Relaxed structures: P63mc GaN(10-10) on P6322 CaTa4O11(10-12)

6 cells of GaN(10-10) on 1 of CaTa4O11(10-12), with [1-210] along [1-210]; the film is strained by +4.9% and −2.5% in the plane and −0.2% along its normal. The learned potential PET-MAD placed the film on the substrate, for up to three pairs of terminations. DFT then relaxed up to 6 Å on each side of the interface, with the rest of the substrate held and the rest of the film rigid, and the same atoms of each slab alone.

The interface (10 Ca, 84 Ga, 84 N, 110 O and 40 Ta atoms), relaxed in r2SCAN+rVV10:
328
Lattice="6.2024 0 0 0 16.3126 0 0 0 51.84" pbc="T T F"
O 3.516 1.743 6.741
O 2.388 9.675 6.892
O 5.702 9.677 6.876
O 0.894 11.97 6.888
O 0.604 1.576 6.964
O 2.381 3.977 7.227
O 1.583 6.738 7.167
O 1.928 14.846 7.294
Ta 5.046 0.982 7.421
Ta 4.06 9.016 7.4
O 4.284 7.166 7.562
O 4.721 15.504 7.703
Ta 2.886 5.687 7.824
Ca 6.179 13.731 7.855
Ta 0.974 10.565 7.96
Ta 2.033 2.237 8.095
O 4.725 4.848 8.525
O 3.994 13.25 8.79
Ta 2.896 14.903 8.793
O 2.449 0.59 9.036
Ca 0.071 6.828 9.012
O 4.057 9.754 9.018
O 5.035 1.662 9.065
O 0.775 3.159 9.303
O 2.207 11.355 9.347
O 6.005 11.686 9.261
O 2.138 5.796 9.524
O 1.393 14.003 9.644
O 3.098 3.086 9.731
O 0.515 9.088 9.67
Ta 5.05 3.528 9.857
Ta 4.119 11.598 9.884
O 0.016 4.862 10.746
Ta 1.983 4.362 10.93
Ta 1.06 12.549 10.906
O 3.631 15.093 10.858
O 3.882 4.76 11.327
O 5.597 7.312 11.283
O 4.656 10.334 11.289
O 3.064 12.353 11.342
O 5.41 12.976 11.3
O 5.121 2.338 11.447
Ca 3.156 0.916 11.642
Ta 0.02 9.185 11.569
O 1 10.888 11.87
O 1.594 2.924 12.09
O 1.565 5.7 12.352
Ta 5.332 5.7 12.352
O 1.536 13.857 12.352
Ta 3.971 13.857 12.352
O 1.594 8.476 12.615
O 1 0.513 12.835
Ta 0 2.212 13.026
Ca 3.101 10.368 13.026
O 5.609 4.066 13.394
O 3.869 6.576 13.353
O 5.202 9.153 13.388
O 5.434 14.733 13.353
O 3.101 15.358 13.418
O 4.609 1.19 13.608
Ta 1.986 6.973 13.806
O 3.694 12.607 13.835
Ta 1.115 15.129 13.806
O 0 6.558 13.982
O 3.101 8.381 14.765
O 0.593 2.331 14.912
Ta 5.087 7.965 14.941
Ta 4.217 16.122 14.941
O 1.508 13.749 15.139
O 0 15.893 15.329
O 2.333 0.206 15.394
O 2.101 5.785 15.359
O 0.768 8.362 15.394
O 2.508 10.873 15.353
Ca 0 4.57 15.721
Ta 3.101 12.726 15.721
O 4.102 14.425 15.912
O 4.695 6.462 16.132
Ta 0.87 1.081 16.395
O 4.637 1.081 16.395
Ta 2.231 9.238 16.395
O 4.667 9.238 16.395
O 4.695 12.014 16.657
O 4.102 4.05 16.877
Ta 3.101 5.749 17.068
Ca 0 13.906 17.068
O 2.333 1.957 17.395
O 2.508 7.603 17.436
O 0.768 10.114 17.395
O 2.101 12.691 17.43
O 0 2.583 17.46
O 1.508 4.727 17.65
Ta 4.217 2.354 17.849
Ta 5.087 10.51 17.849
O 0.593 16.145 17.877
O 3.101 10.095 18.024
O 0 11.918 18.808
Ta 1.115 3.347 18.983
O 3.694 5.868 18.954
Ta 1.986 11.503 18.983
O 4.609 0.973 19.181
O 3.101 3.118 19.371
O 5.434 3.743 19.436
O 5.202 9.322 19.401
O 3.869 11.899 19.436
O 5.609 14.41 19.395
Ca 3.101 8.107 19.763
Ta 0 16.264 19.763
O 1 1.65 19.954
O 1.594 9.999 20.174
O 1.536 4.619 20.437
Ta 3.971 4.619 20.437
O 1.565 12.775 20.437
Ta 5.332 12.775 20.437
O 1.594 15.551 20.699
O 0.981 7.577 20.837
Ca 3.14 1.19 21.098
Ta 0.009 9.292 21.133
O 3.881 13.666 21.434
O 5.438 5.514 21.492
O 3.122 6.134 21.505
O 5.585 11.15 21.487
O 5.217 16.177 21.473
O 4.608 8.323 21.849
O 3.672 3.363 21.855
Ta 1.095 5.95 21.877
Ta 1.984 14.091 21.86
O 0.041 13.59 22.068
O 0.735 9.413 22.891
O 3.132 15.398 22.877
Ta 5.109 14.935 23.004
Ta 4.195 6.827 23.068
O 1.544 4.571 23.17
O 2.624 1.578 23.436
O 2.321 7.301 23.417
O 2.115 12.668 23.357
O 6.177 6.843 23.461
O 0.83 15.373 23.474
Ca 0.061 11.617 23.798
Ta 3.062 3.521 23.855
O 4.167 5.139 23.984
O 4.65 13.392 24.124
O 4.73 16.235 24.421
Ta 2.333 0.014 24.519
Ta 0.996 8.271 24.54
O 4.985 2.85 24.666
O 4.271 7.633 25.044
O 2.407 9.521 24.972
Ta 2.885 12.88 25.045
Ca 0.235 4.728 25.117
O 5.849 9.709 25.086
O 2.106 3.42 25.354
O 2.631 14.659 25.47
O 0.819 0.701 25.606
Ta 5.189 1.327 25.641
Ta 4.114 9.346 25.757
O 4.04 11.518 25.91
O 1.341 12.16 25.906
O 0.92 6.985 25.959
O 3.314 0.945 26.073
N 0.787 4.326 27.625
N 5.428 1.557 27.723
N 3.905 4.253 27.691
Ga 0.879 6.21 27.734
N 4.005 9.471 27.719
Ga 0.944 11.47 27.661
Ga 0.874 0.514 27.768
N 0.893 9.588 27.776
Ga 4.029 11.512 27.848
Ga 3.771 0.496 27.921
N 0.875 15.002 27.89
N 3.974 14.985 27.935
Ga 3.95 6.046 27.978
Ga 2.32 3.497 28.407
Ga 5.478 3.526 28.393
N 5.515 6.893 28.639
Ga 2.373 8.855 28.638
N 2.461 12.226 28.639
N 5.598 12.24 28.598
Ga 2.411 14.242 28.634
Ga 5.54 14.256 28.593
N 2.292 1.462 28.669
N 2.412 6.899 28.66
Ga 5.618 8.852 28.651
N 5.493 4.039 30.379
N 2.378 4.08 30.401
Ga 5.548 11.514 30.447
Ga 2.355 0.614 30.454
Ga 2.396 6.065 30.474
Ga 5.521 6.058 30.452
N 2.438 9.51 30.48
N 5.512 9.522 30.48
Ga 2.429 11.496 30.462
N 2.404 14.942 30.52
N 5.515 14.883 30.537
Ga 5.483 0.45 30.741
N 3.932 1.349 31.35
Ga 0.837 3.387 31.333
Ga 3.936 3.391 31.32
N 0.817 1.353 31.378
N 0.851 6.789 31.388
N 3.966 6.772 31.384
Ga 0.869 8.804 31.382
Ga 3.974 8.784 31.388
N 0.884 12.209 31.392
N 3.983 12.208 31.384
Ga 0.884 14.193 31.402
Ga 3.937 14.193 31.394
Ga 0.856 0.625 33.207
Ga 3.957 0.625 33.207
N 0.855 4.054 33.201
N 3.956 4.054 33.201
Ga 0.856 6.062 33.207
Ga 3.957 6.062 33.207
N 0.855 9.492 33.201
N 3.956 9.492 33.201
Ga 0.856 11.5 33.207
Ga 3.957 11.5 33.207
N 0.855 14.93 33.201
N 3.956 14.93 33.201
N 2.407 1.338 34.14
N 5.508 1.338 34.14
Ga 2.406 3.344 34.134
Ga 5.507 3.344 34.134
N 2.407 6.775 34.14
N 5.508 6.775 34.14
Ga 2.406 8.781 34.134
Ga 5.507 8.781 34.134
N 2.407 12.213 34.14
N 5.508 12.213 34.14
Ga 2.406 14.219 34.134
Ga 5.507 14.219 34.134
Ga 2.407 0.625 35.958
Ga 5.508 0.625 35.958
N 2.405 4.054 35.952
N 5.506 4.054 35.952
Ga 2.407 6.062 35.958
Ga 5.508 6.062 35.958
N 2.405 9.492 35.952
N 5.506 9.492 35.952
Ga 2.407 11.5 35.958
Ga 5.508 11.5 35.958
N 2.405 14.93 35.952
N 5.506 14.93 35.952
N 0.856 1.338 36.892
N 3.957 1.338 36.892
Ga 0.855 3.344 36.886
Ga 3.956 3.344 36.886
N 0.856 6.775 36.892
N 3.957 6.775 36.892
Ga 0.855 8.781 36.886
Ga 3.956 8.781 36.886
N 0.856 12.213 36.892
N 3.957 12.213 36.892
Ga 0.855 14.219 36.886
Ga 3.956 14.219 36.886
Ga 0.856 0.625 38.71
Ga 3.957 0.625 38.71
N 0.855 4.054 38.704
N 3.956 4.054 38.704
Ga 0.856 6.062 38.71
Ga 3.957 6.062 38.71
N 0.855 9.492 38.704
N 3.956 9.492 38.704
Ga 0.856 11.5 38.71
Ga 3.957 11.5 38.71
N 0.855 14.93 38.704
N 3.956 14.93 38.704
N 2.407 1.338 39.643
N 5.508 1.338 39.643
Ga 2.406 3.344 39.637
Ga 5.507 3.344 39.637
N 2.407 6.775 39.643
N 5.508 6.775 39.643
Ga 2.406 8.781 39.637
Ga 5.507 8.781 39.637
N 2.407 12.213 39.643
N 5.508 12.213 39.643
Ga 2.406 14.219 39.637
Ga 5.507 14.219 39.637
Ga 2.408 0.64 41.471
Ga 5.509 0.64 41.471
N 2.405 4.065 41.459
N 5.506 4.065 41.459
Ga 2.408 6.078 41.471
Ga 5.509 6.078 41.471
N 2.405 9.503 41.459
N 5.506 9.503 41.459
Ga 2.408 11.516 41.471
Ga 5.509 11.516 41.471
N 2.405 14.94 41.459
N 5.506 14.94 41.459
Ga 0.856 3.321 42.334
Ga 3.957 3.321 42.334
Ga 0.856 8.758 42.334
Ga 3.957 8.758 42.334
Ga 0.856 14.196 42.334
Ga 3.957 14.196 42.334
N 0.857 1.337 42.388
N 3.958 1.337 42.388
N 0.857 6.775 42.388
N 3.958 6.775 42.388
N 0.857 12.212 42.388
N 3.958 12.212 42.388
N 0.858 4.085 44.236
N 3.959 4.085 44.236
N 0.858 9.523 44.236
N 3.959 9.523 44.236
N 0.858 14.96 44.236
N 3.959 14.96 44.236
Ga 0.859 0.653 44.3
Ga 3.96 0.653 44.3
Ga 0.859 6.09 44.3
Ga 3.96 6.09 44.3
Ga 0.859 11.528 44.3
Ga 3.96 11.528 44.3
Ga 2.408 3.164 44.835
Ga 5.509 3.164 44.835
Ga 2.408 8.602 44.835
Ga 5.509 8.602 44.835
Ga 2.408 14.039 44.835
Ga 5.509 14.039 44.835
N 2.408 1.367 45.092
N 5.509 1.367 45.092
N 2.408 6.804 45.092
N 5.509 6.804 45.092
N 2.408 12.242 45.092
N 5.509 12.242 45.092

The strained slab of P63mc GaN(10-10) alone (84 Ga and 84 N atoms), relaxed in r2SCAN+rVV10:
168
Lattice="6.2024 0 0 0 16.3126 0 0 0 30.72" pbc="T T F"
N 0.862 4.102 6.697
N 3.963 4.102 6.697
N 0.862 9.539 6.697
N 3.963 9.539 6.697
N 0.862 14.977 6.697
N 3.963 14.977 6.697
Ga 0.861 0.463 6.943
Ga 3.962 0.463 6.943
Ga 0.861 5.901 6.943
Ga 3.962 5.901 6.943
Ga 0.861 11.338 6.943
Ga 3.962 11.338 6.943
N 2.412 1.384 7.546
N 5.513 1.384 7.546
Ga 2.412 3.387 7.477
Ga 5.513 3.387 7.477
N 2.412 6.822 7.547
N 5.513 6.822 7.546
Ga 2.412 8.825 7.477
Ga 5.513 8.825 7.477
N 2.412 12.259 7.547
N 5.513 12.259 7.546
Ga 2.412 14.262 7.477
Ga 5.513 14.262 7.477
Ga 2.412 0.622 9.442
Ga 5.513 0.622 9.442
N 2.412 4.074 9.397
N 5.513 4.074 9.397
Ga 2.412 6.059 9.442
Ga 5.513 6.059 9.441
N 2.412 9.511 9.397
N 5.513 9.511 9.397
Ga 2.412 11.497 9.442
Ga 5.513 11.497 9.442
N 2.412 14.949 9.397
N 5.513 14.949 9.397
N 0.861 1.365 10.323
N 3.962 1.365 10.323
Ga 0.861 3.381 10.308
Ga 3.962 3.381 10.308
N 0.861 6.802 10.323
N 3.962 6.802 10.323
Ga 0.861 8.818 10.308
Ga 3.962 8.818 10.308
N 0.861 12.24 10.323
N 3.962 12.24 10.323
Ga 0.861 14.256 10.308
Ga 3.962 14.256 10.308
Ga 0.862 0.646 12.146
Ga 3.963 0.646 12.146
N 0.861 4.076 12.14
N 3.962 4.076 12.14
Ga 0.862 6.084 12.146
Ga 3.963 6.084 12.146
N 0.861 9.513 12.14
N 3.962 9.513 12.14
Ga 0.862 11.521 12.146
Ga 3.963 11.521 12.146
N 0.861 14.951 12.14
N 3.962 14.951 12.14
N 2.413 1.359 13.079
N 5.514 1.359 13.079
Ga 2.412 3.365 13.073
Ga 5.513 3.365 13.073
N 2.413 6.797 13.079
N 5.514 6.797 13.079
Ga 2.412 8.803 13.073
Ga 5.513 8.803 13.073
N 2.413 12.234 13.079
N 5.514 12.234 13.079
Ga 2.412 14.24 13.073
Ga 5.513 14.24 13.073
Ga 2.413 0.646 14.897
Ga 5.514 0.646 14.897
N 2.411 4.076 14.891
N 5.512 4.076 14.891
Ga 2.413 6.084 14.897
Ga 5.514 6.084 14.897
N 2.411 9.513 14.891
N 5.512 9.513 14.891
Ga 2.413 11.521 14.897
Ga 5.514 11.521 14.897
N 2.411 14.951 14.891
N 5.512 14.951 14.891
N 0.862 1.359 15.831
N 3.963 1.359 15.831
Ga 0.861 3.365 15.825
Ga 3.962 3.365 15.825
N 0.862 6.797 15.831
N 3.963 6.797 15.831
Ga 0.861 8.803 15.825
Ga 3.962 8.803 15.825
N 0.862 12.234 15.831
N 3.963 12.234 15.831
Ga 0.861 14.24 15.825
Ga 3.962 14.24 15.825
Ga 0.862 0.646 17.649
Ga 3.963 0.646 17.649
N 0.861 4.076 17.643
N 3.962 4.076 17.643
Ga 0.862 6.084 17.649
Ga 3.963 6.084 17.649
N 0.861 9.513 17.643
N 3.962 9.513 17.643
Ga 0.862 11.521 17.649
Ga 3.963 11.521 17.649
N 0.861 14.951 17.643
N 3.962 14.951 17.643
N 2.413 1.359 18.582
N 5.514 1.359 18.582
Ga 2.412 3.365 18.576
Ga 5.513 3.365 18.576
N 2.413 6.797 18.582
N 5.514 6.797 18.582
Ga 2.412 8.803 18.576
Ga 5.513 8.803 18.576
N 2.413 12.234 18.582
N 5.514 12.234 18.582
Ga 2.412 14.24 18.576
Ga 5.513 14.24 18.576
Ga 2.414 0.662 20.41
Ga 5.515 0.662 20.41
N 2.411 4.086 20.399
N 5.512 4.086 20.399
Ga 2.414 6.099 20.41
Ga 5.515 6.099 20.41
N 2.411 9.524 20.399
N 5.512 9.524 20.399
Ga 2.414 11.537 20.41
Ga 5.515 11.537 20.41
N 2.411 14.961 20.399
N 5.512 14.961 20.399
N 0.863 1.359 21.327
N 3.964 1.359 21.327
Ga 0.861 3.342 21.273
Ga 3.963 3.342 21.273
N 0.863 6.796 21.327
N 3.964 6.796 21.327
Ga 0.861 8.78 21.273
Ga 3.963 8.78 21.273
N 0.863 12.234 21.327
N 3.964 12.234 21.327
Ga 0.861 14.217 21.273
Ga 3.963 14.217 21.273
Ga 0.865 0.674 23.239
Ga 3.966 0.674 23.239
N 0.863 4.107 23.175
N 3.965 4.107 23.175
Ga 0.865 6.112 23.239
Ga 3.966 6.112 23.239
N 0.863 9.544 23.175
N 3.965 9.544 23.175
Ga 0.865 11.549 23.239
Ga 3.966 11.549 23.239
N 0.863 14.982 23.175
N 3.965 14.982 23.175
Ga 2.414 3.186 23.774
Ga 5.515 3.186 23.774
Ga 2.414 8.623 23.774
Ga 5.515 8.623 23.774
Ga 2.414 14.061 23.774
Ga 5.515 14.061 23.774
N 2.414 1.388 24.032
N 5.515 1.388 24.032
N 2.414 6.826 24.032
N 5.515 6.826 24.032
N 2.414 12.263 24.032
N 5.515 12.263 24.032
